Relaxed structures from a DFT study of these cases:
- N in place of one Si atom in the top plane of the Si-terminated hexagonal MoSi2(10-11) surface
- N in place of one Si atom 0.6 Å below the Si-terminated hexagonal MoSi2(10-11) surface
- N in place of one Si atom 2.7 Å below the Si-terminated hexagonal MoSi2(10-11) surface
- N in place of one Si atom 4.5 Å below the Si-terminated hexagonal MoSi2(10-11) surface

They can include metastable forms, forms that only their symmetry keeps from distorting, and reference structures, such as a clean host or a free molecule. Many lattices were held, and may come from another functional. Learned potentials proposed many of the starting structures, and made any amorphous part.

A slab (18 Mo, 1 N and 39 Si atoms), relaxed in rev-vdW-DF2 with the first 18 atoms held:
58
Lattice="8.0505 0 0 -2.6412 8.8361 0 0 0 23.8" pbc="T T F"
Si 4.406 2.539 5.5
Si 6.859 3.272 5.518
Si 3.085 6.957 5.5
Si 5.538 7.69 5.518
Si 1.932 0.578 6.096
Si 0.611 4.996 6.096
Mo 4.406 0.114 6.648
Si 6.879 0.835 6.639
Mo 3.085 4.532 6.648
Si 5.559 5.253 6.639
Mo 0.622 2.592 7.217
Mo -0.699 7.01 7.217
Si 3.085 2.107 7.795
Mo 5.548 2.862 7.786
Si 1.764 6.525 7.795
Mo 4.228 7.28 7.786
Si 0.632 0.189 8.338
Si -0.689 4.607 8.338
Si 5.498 0.478 8.891
Si 1.749 4.175 8.877
Si 4.181 4.893 8.893
Si 0.426 8.593 8.867
Si 7.311 2.185 9.503
Si 5.988 6.598 9.5
Si 4.217 2.44 10.045
Si 2.887 6.858 10.041
Mo 1.734 1.721 10.072
Mo 0.405 6.135 10.074
Mo 5.982 4.205 10.626
Mo 4.655 8.625 10.609
Mo 4.178 0.041 11.17
Si 0.412 3.71 11.215
Mo 2.868 4.474 11.201
Si -0.918 8.121 11.208
Si 5.972 1.787 11.76
Si 4.67 6.194 11.758
Si 0.359 1.323 12.312
Si -0.955 5.756 12.342
Si 2.805 2.126 12.371
Si 1.511 6.49 12.376
Si 3.278 8.211 12.909
Si 4.633 3.818 13.027
Mo -0.917 3.298 13.403
Mo -2.305 7.778 13.405
Si 0.181 8.497 13.513
Si 1.517 4.115 13.564
Mo 4.598 1.38 14.019
Mo 3.404 5.794 14.106
Mo 1.407 1.683 14.541
Mo 0.165 6.154 14.523
Si 6.88 0.63 14.828
Si 5.881 5.305 14.768
Si 1.999 7.795 15.142
Si 3.2 3.324 15.167
N -0.436 2.177 15.395
Si 5.994 2.948 15.691
Si -1.124 8.067 15.73
Si 4.576 7.373 15.878

A slab (18 Mo, 1 N and 39 Si atoms), relaxed in rev-vdW-DF2 with the first 18 atoms held:
58
Lattice="8.0505 0 0 -2.6412 8.8361 0 0 0 23.8" pbc="T T F"
Si 4.406 2.539 5.5
Si 6.859 3.272 5.518
Si 3.085 6.957 5.5
Si 5.538 7.69 5.518
Si 1.932 0.578 6.096
Si 0.611 4.996 6.096
Mo 4.406 0.114 6.648
Si 6.879 0.835 6.639
Mo 3.085 4.532 6.648
Si 5.559 5.253 6.639
Mo 0.622 2.592 7.217
Mo -0.699 7.01 7.217
Si 3.085 2.107 7.795
Mo 5.548 2.862 7.786
Si 1.764 6.525 7.795
Mo 4.228 7.28 7.786
Si 0.632 0.189 8.338
Si -0.689 4.607 8.338
Si 5.501 0.482 8.894
Si 1.747 4.172 8.877
Si 4.176 4.897 8.893
Si 0.427 8.595 8.871
Si 7.312 2.185 9.509
Si 5.988 6.602 9.497
Si 4.213 2.436 10.047
Si 2.88 6.866 10.042
Mo 1.735 1.72 10.073
Mo 0.407 6.14 10.068
Mo 5.979 4.2 10.603
Mo 4.659 8.632 10.624
Mo 4.185 0.041 11.181
Si 0.406 3.704 11.238
Mo 2.859 4.463 11.201
Si -0.92 8.132 11.21
Si 4.634 6.195 11.716
Si 5.962 1.795 11.776
Si -0.972 5.774 12.293
Si 0.333 1.363 12.353
Si 2.801 2.084 12.388
Si 1.488 6.504 12.372
Si 4.578 3.786 13.016
Si 3.276 8.248 13.022
Mo -0.977 3.393 13.408
Mo 5.736 7.7 13.371
Si 0.179 8.482 13.524
Si 1.51 4.005 13.623
Mo 4.629 1.392 14.042
Mo 3.27 5.792 14.073
Mo 1.485 1.592 14.525
Mo 0.114 6.073 14.509
Si 5.625 5.46 14.567
Si 7.134 0.883 14.798
Si 3.25 3.316 15.213
Si 1.894 7.78 15.177
N -1.288 4.433 15.406
Si -1.18 8.038 15.737
Si 4.48 7.501 15.797
Si 6.167 2.843 15.944

A slab (18 Mo, 1 N and 39 Si atoms), relaxed in rev-vdW-DF2 with the first 18 atoms held:
58
Lattice="8.0505 0 0 -2.6412 8.8361 0 0 0 23.8" pbc="T T F"
Si 4.406 2.539 5.5
Si 6.859 3.272 5.518
Si 3.085 6.957 5.5
Si 5.538 7.69 5.518
Si 1.932 0.578 6.096
Si 0.611 4.996 6.096
Mo 4.406 0.114 6.648
Si 6.879 0.835 6.639
Mo 3.085 4.532 6.648
Si 5.559 5.253 6.639
Mo 0.622 2.592 7.217
Mo -0.699 7.01 7.217
Si 3.085 2.107 7.795
Mo 5.548 2.862 7.786
Si 1.764 6.525 7.795
Mo 4.228 7.28 7.786
Si 0.632 0.189 8.338
Si -0.689 4.607 8.338
Si 5.497 0.484 8.895
Si 1.745 4.17 8.877
Si 4.178 4.892 8.896
Si 0.426 8.595 8.862
Si 7.31 2.189 9.515
Si 5.982 6.597 9.501
Si 2.877 6.857 10.042
Mo 1.724 1.718 10.081
Si 4.198 2.44 10.059
Mo 0.4 6.127 10.064
Mo 5.979 4.203 10.617
Mo 4.654 8.621 10.61
Mo 4.167 0.043 11.154
Mo 2.858 4.447 11.191
Si -0.922 8.122 11.203
Si 0.41 3.711 11.258
Si 4.631 6.182 11.74
Si 5.943 1.79 11.757
Si 0.335 1.344 12.326
Si -0.992 5.753 12.328
Si 2.822 2.119 12.437
Si 1.458 6.509 12.359
Si 3.262 8.232 12.971
Si 4.535 3.812 13.151
Mo -0.986 3.313 13.396
Mo -2.317 7.751 13.354
Si 0.142 8.471 13.51
Si 1.554 4.057 13.63
Mo 4.631 1.322 14.034
Mo 3.263 5.893 13.999
Mo 0.089 6.062 14.533
Si 7.047 0.893 14.708
Mo 1.372 1.674 14.732
Si 5.699 5.341 14.816
Si 1.89 7.787 15.137
Si 5.618 3.066 15.706
Si 4.506 7.509 15.715
Si -1.161 7.979 15.723
Si -0.176 3.876 15.905
N 1.146 2.71 16.177

A slab (18 Mo, 1 N and 39 Si atoms), relaxed in rev-vdW-DF2 with the first 18 atoms held:
58
Lattice="8.0505 0 0 -2.6412 8.8361 0 0 0 23.8" pbc="T T F"
Si 4.406 2.539 5.5
Si 6.859 3.272 5.518
Si 3.085 6.957 5.5
Si 5.538 7.69 5.518
Si 1.932 0.578 6.096
Si 0.611 4.996 6.096
Mo 4.406 0.114 6.648
Si 6.879 0.835 6.639
Mo 3.085 4.532 6.648
Si 5.559 5.253 6.639
Mo 0.622 2.592 7.217
Mo -0.699 7.01 7.217
Si 3.085 2.107 7.795
Mo 5.548 2.862 7.786
Si 1.764 6.525 7.795
Mo 4.228 7.28 7.786
Si 0.632 0.189 8.338
Si -0.689 4.607 8.338
Si 5.506 0.485 8.893
Si 1.746 4.173 8.876
Si 4.177 4.89 8.894
Si 0.431 8.595 8.874
Si 7.318 2.194 9.504
Si 5.986 6.596 9.491
Si 4.204 2.447 10.046
Si 2.889 6.867 10.037
Mo 1.729 1.722 10.079
Mo 0.403 6.133 10.073
Mo 5.983 4.206 10.638
Mo 4.673 8.631 10.601
Mo 4.201 0.059 11.2
Mo 2.864 4.455 11.179
Si -0.921 8.125 11.18
Si 0.4 3.708 11.266
Si 5.995 1.81 11.708
Si 4.644 6.202 11.725
Si 0.352 1.343 12.347
Si -0.969 5.75 12.335
Si 1.485 6.488 12.347
Si 2.816 2.11 12.375
Si 3.286 8.22 12.972
Si 4.587 3.813 13.095
Mo -2.311 7.765 13.385
Mo -0.981 3.286 13.473
Si 0.15 8.392 13.452
Si 1.614 4.027 13.571
Mo 3.289 5.897 13.983
Mo 4.475 1.348 14.128
Mo 1.534 1.622 14.608
Mo 0.117 6.045 14.557
Si 7.069 0.948 14.738
Si 5.662 5.459 14.685
Si 1.937 7.707 15.122
N 3.33 1.897 15.422
Si 0.611 3.698 15.735
Si 4.471 7.577 15.755
Si -1.197 8.004 15.751
Si 6.402 3.833 16.141

A slab (18 Mo, 1 N and 39 Si atoms), relaxed in rev-vdW-DF2 with the first 18 atoms held:
58
Lattice="8.0505 0 0 -2.6412 8.8361 0 0 0 23.8" pbc="T T F"
Si 4.406 2.539 5.5
Si 6.859 3.272 5.518
Si 3.085 6.957 5.5
Si 5.538 7.69 5.518
Si 1.932 0.578 6.096
Si 0.611 4.996 6.096
Mo 4.406 0.114 6.648
Si 6.879 0.835 6.639
Mo 3.085 4.532 6.648
Si 5.559 5.253 6.639
Mo 0.622 2.592 7.217
Mo -0.699 7.01 7.217
Si 3.085 2.107 7.795
Mo 5.548 2.862 7.786
Si 1.764 6.525 7.795
Mo 4.228 7.28 7.786
Si 0.632 0.189 8.338
Si -0.689 4.607 8.338
Si 5.503 0.478 8.889
Si 1.75 4.174 8.877
Si 4.185 4.891 8.891
Si 0.433 8.592 8.87
Si 7.313 2.179 9.491
Si 5.993 6.597 9.489
Si 4.212 2.442 10.041
Si 2.892 6.865 10.041
Mo 1.737 1.727 10.079
Mo 0.412 6.134 10.072
Mo 5.977 4.205 10.639
Mo 4.672 8.635 10.605
Mo 4.205 0.049 11.193
Si 0.383 3.7 11.208
Mo 2.874 4.471 11.212
Si -0.912 8.134 11.181
Si 5.984 1.791 11.745
Si 4.666 6.202 11.728
Si 0.37 1.343 12.339
Si -0.95 5.777 12.305
Si 2.834 2.108 12.358
Si 1.521 6.512 12.365
Si 4.653 3.809 13.039
Si 3.304 8.249 12.994
Mo -0.926 3.297 13.438
Si 1.526 4.08 13.444
Mo -2.297 7.752 13.368
Si 0.162 8.445 13.466
Mo 4.514 1.329 14.072
Mo 3.364 5.835 14.104
Mo 0.11 6.079 14.536
Mo 1.52 1.678 14.574
Si 7.07 1.003 14.747
Si 5.781 5.41 14.66
Si 1.935 7.755 15.137
N 3.441 2.232 15.454
Si 2.835 3.842 15.547
Si 0.379 3.754 15.696
Si 4.534 7.586 15.721
Si -1.169 8.051 15.72

A slab (18 Mo, 1 N and 39 Si atoms), relaxed in rev-vdW-DF2 with the first 18 atoms held:
58
Lattice="8.0505 0 0 -2.6412 8.8361 0 0 0 23.8" pbc="T T F"
Si 4.406 2.539 5.5
Si 6.859 3.272 5.518
Si 3.085 6.957 5.5
Si 5.538 7.69 5.518
Si 1.932 0.578 6.096
Si 0.611 4.996 6.096
Mo 4.406 0.114 6.648
Si 6.879 0.835 6.639
Mo 3.085 4.532 6.648
Si 5.559 5.253 6.639
Mo 0.622 2.592 7.217
Mo -0.699 7.01 7.217
Si 3.085 2.107 7.795
Mo 5.548 2.862 7.786
Si 1.764 6.525 7.795
Mo 4.228 7.28 7.786
Si 0.632 0.189 8.338
Si -0.689 4.607 8.338
Si 5.493 0.476 8.895
Si 1.746 4.178 8.865
Si 4.17 4.9 8.901
Si 0.419 8.595 8.862
Si 7.289 2.183 9.521
Si 5.974 6.583 9.514
Mo 1.733 1.729 10.058
Si 4.231 2.429 10.062
Mo 0.401 6.13 10.069
Si 2.872 6.881 10.074
Mo 5.959 4.211 10.623
Mo 4.683 8.624 10.58
Mo 4.106 0.039 11.143
Si 0.388 3.696 11.201
Mo 2.85 4.461 11.165
Si -0.955 8.091 11.223
Si 4.604 6.266 11.78
Si 5.952 1.6 11.851
Si 0.31 1.311 12.329
Si -0.9 5.779 12.324
Si 2.755 2.102 12.368
Si 1.634 6.629 12.415
Si 4.608 3.791 12.929
Mo -0.981 3.348 13.349
Si 0.191 8.499 13.438
Si 1.507 4.108 13.488
Mo -2.282 7.646 13.516
Mo 4.583 1.426 14.05
Mo 3.416 5.738 14.036
Si 6.915 0.672 14.508
Mo 1.35 1.661 14.539
Mo 0.218 6.126 14.552
Si 5.922 5.189 14.683
Si 2.063 7.883 14.957
Si 3.254 3.362 15.091
N 3.972 7.659 15.068
Si 0.175 3.735 15.718
Si -0.844 8.254 15.722
Si 6.065 2.661 15.751
Si 5.239 6.947 16.137

A slab (18 Mo, 1 N and 39 Si atoms), relaxed in rev-vdW-DF2 with the first 18 atoms held:
58
Lattice="8.0505 0 0 -2.6412 8.8361 0 0 0 23.8" pbc="T T F"
Si 4.406 2.539 5.5
Si 6.859 3.272 5.518
Si 3.085 6.957 5.5
Si 5.538 7.69 5.518
Si 1.932 0.578 6.096
Si 0.611 4.996 6.096
Mo 4.406 0.114 6.648
Si 6.879 0.835 6.639
Mo 3.085 4.532 6.648
Si 5.559 5.253 6.639
Mo 0.622 2.592 7.217
Mo -0.699 7.01 7.217
Si 3.085 2.107 7.795
Mo 5.548 2.862 7.786
Si 1.764 6.525 7.795
Mo 4.228 7.28 7.786
Si 0.632 0.189 8.338
Si -0.689 4.607 8.338
Si 5.531 0.497 8.892
Si 4.13 4.908 8.883
Si 0.435 8.622 8.856
Si 1.689 4.11 8.998
Si 5.969 6.613 9.498
Si 7.368 2.23 9.552
Mo 1.766 1.693 10.034
Si 4.206 2.437 10.036
Si 2.874 6.865 10.045
Mo 0.38 6.043 10.192
Mo 5.94 4.196 10.576
Mo 4.663 8.627 10.61
Mo 4.191 0.033 11.175
Mo 2.942 4.512 11.205
Si -0.911 8.157 11.2
N -0.36 4.483 11.505
Si 5.98 1.78 11.716
Si 4.677 6.228 11.742
Si 0.383 1.465 12.24
Si 2.782 2.185 12.35
Si -0.928 5.943 12.439
Si 1.579 6.546 12.426
Si 4.617 3.885 13.043
Si 3.309 8.305 13.001
Mo -0.94 3.442 13.251
Mo -2.301 7.823 13.378
Si 1.557 4.132 13.493
Si 0.187 8.556 13.514
Mo 4.66 1.448 14.028
Mo 3.373 5.868 14.12
Mo 1.453 1.715 14.508
Mo 0.171 6.151 14.593
Si 7.119 0.984 14.758
Si 5.819 5.445 14.804
Si 3.243 3.423 15.194
Si 1.962 7.874 15.162
Si 5.86 3.128 15.665
Si 0.163 3.678 15.68
Si -1.133 8.14 15.742
Si 4.556 7.587 15.765

A slab (18 Mo, 1 N and 39 Si atoms), relaxed in rev-vdW-DF2 with the first 18 atoms held:
58
Lattice="8.0505 0 0 -2.6412 8.8361 0 0 0 23.8" pbc="T T F"
Si 4.406 2.539 5.5
Si 6.859 3.272 5.518
Si 3.085 6.957 5.5
Si 5.538 7.69 5.518
Si 1.932 0.578 6.096
Si 0.611 4.996 6.096
Mo 4.406 0.114 6.648
Si 6.879 0.835 6.639
Mo 3.085 4.532 6.648
Si 5.559 5.253 6.639
Mo 0.622 2.592 7.217
Mo -0.699 7.01 7.217
Si 3.085 2.107 7.795
Mo 5.548 2.862 7.786
Si 1.764 6.525 7.795
Mo 4.228 7.28 7.786
Si 0.632 0.189 8.338
Si -0.689 4.607 8.338
Si 1.751 4.185 8.733
Si 5.54 0.476 8.897
Si 4.19 4.907 8.916
Si 0.444 8.621 8.861
Si 7.313 2.221 9.545
Si 6.033 6.599 9.504
Si 4.257 2.429 10.047
Mo 1.748 1.829 10.089
Mo 0.481 5.998 10.106
Si 2.936 6.865 10.051
N 1.216 3.944 10.43
Mo 5.939 4.207 10.609
Mo 4.709 8.627 10.62
Mo 4.19 0.028 11.179
Si -0.887 8.087 11.241
Mo 2.948 4.467 11.257
Si 6.036 1.802 11.746
Si 4.729 6.207 11.745
Si 0.388 1.448 12.31
Si -0.863 5.635 12.326
Si 2.838 2.08 12.439
Si 1.531 6.524 12.445
Si 3.331 8.249 13.018
Si 4.644 3.806 13.062
Mo -2.268 7.728 13.384
Mo -0.986 3.303 13.451
Si 1.46 4.032 13.467
Si 0.184 8.467 13.548
Mo 4.658 1.354 14.102
Mo 3.339 5.773 14.086
Mo 1.455 1.612 14.575
Mo 0.153 6.058 14.581
Si 7.12 0.911 14.773
Si 5.812 5.336 14.775
Si 3.22 3.354 15.16
Si 1.957 7.77 15.185
Si 4.559 7.456 15.742
Si 5.876 3.037 15.78
Si 0.212 3.626 15.771
Si -1.138 8.019 15.771
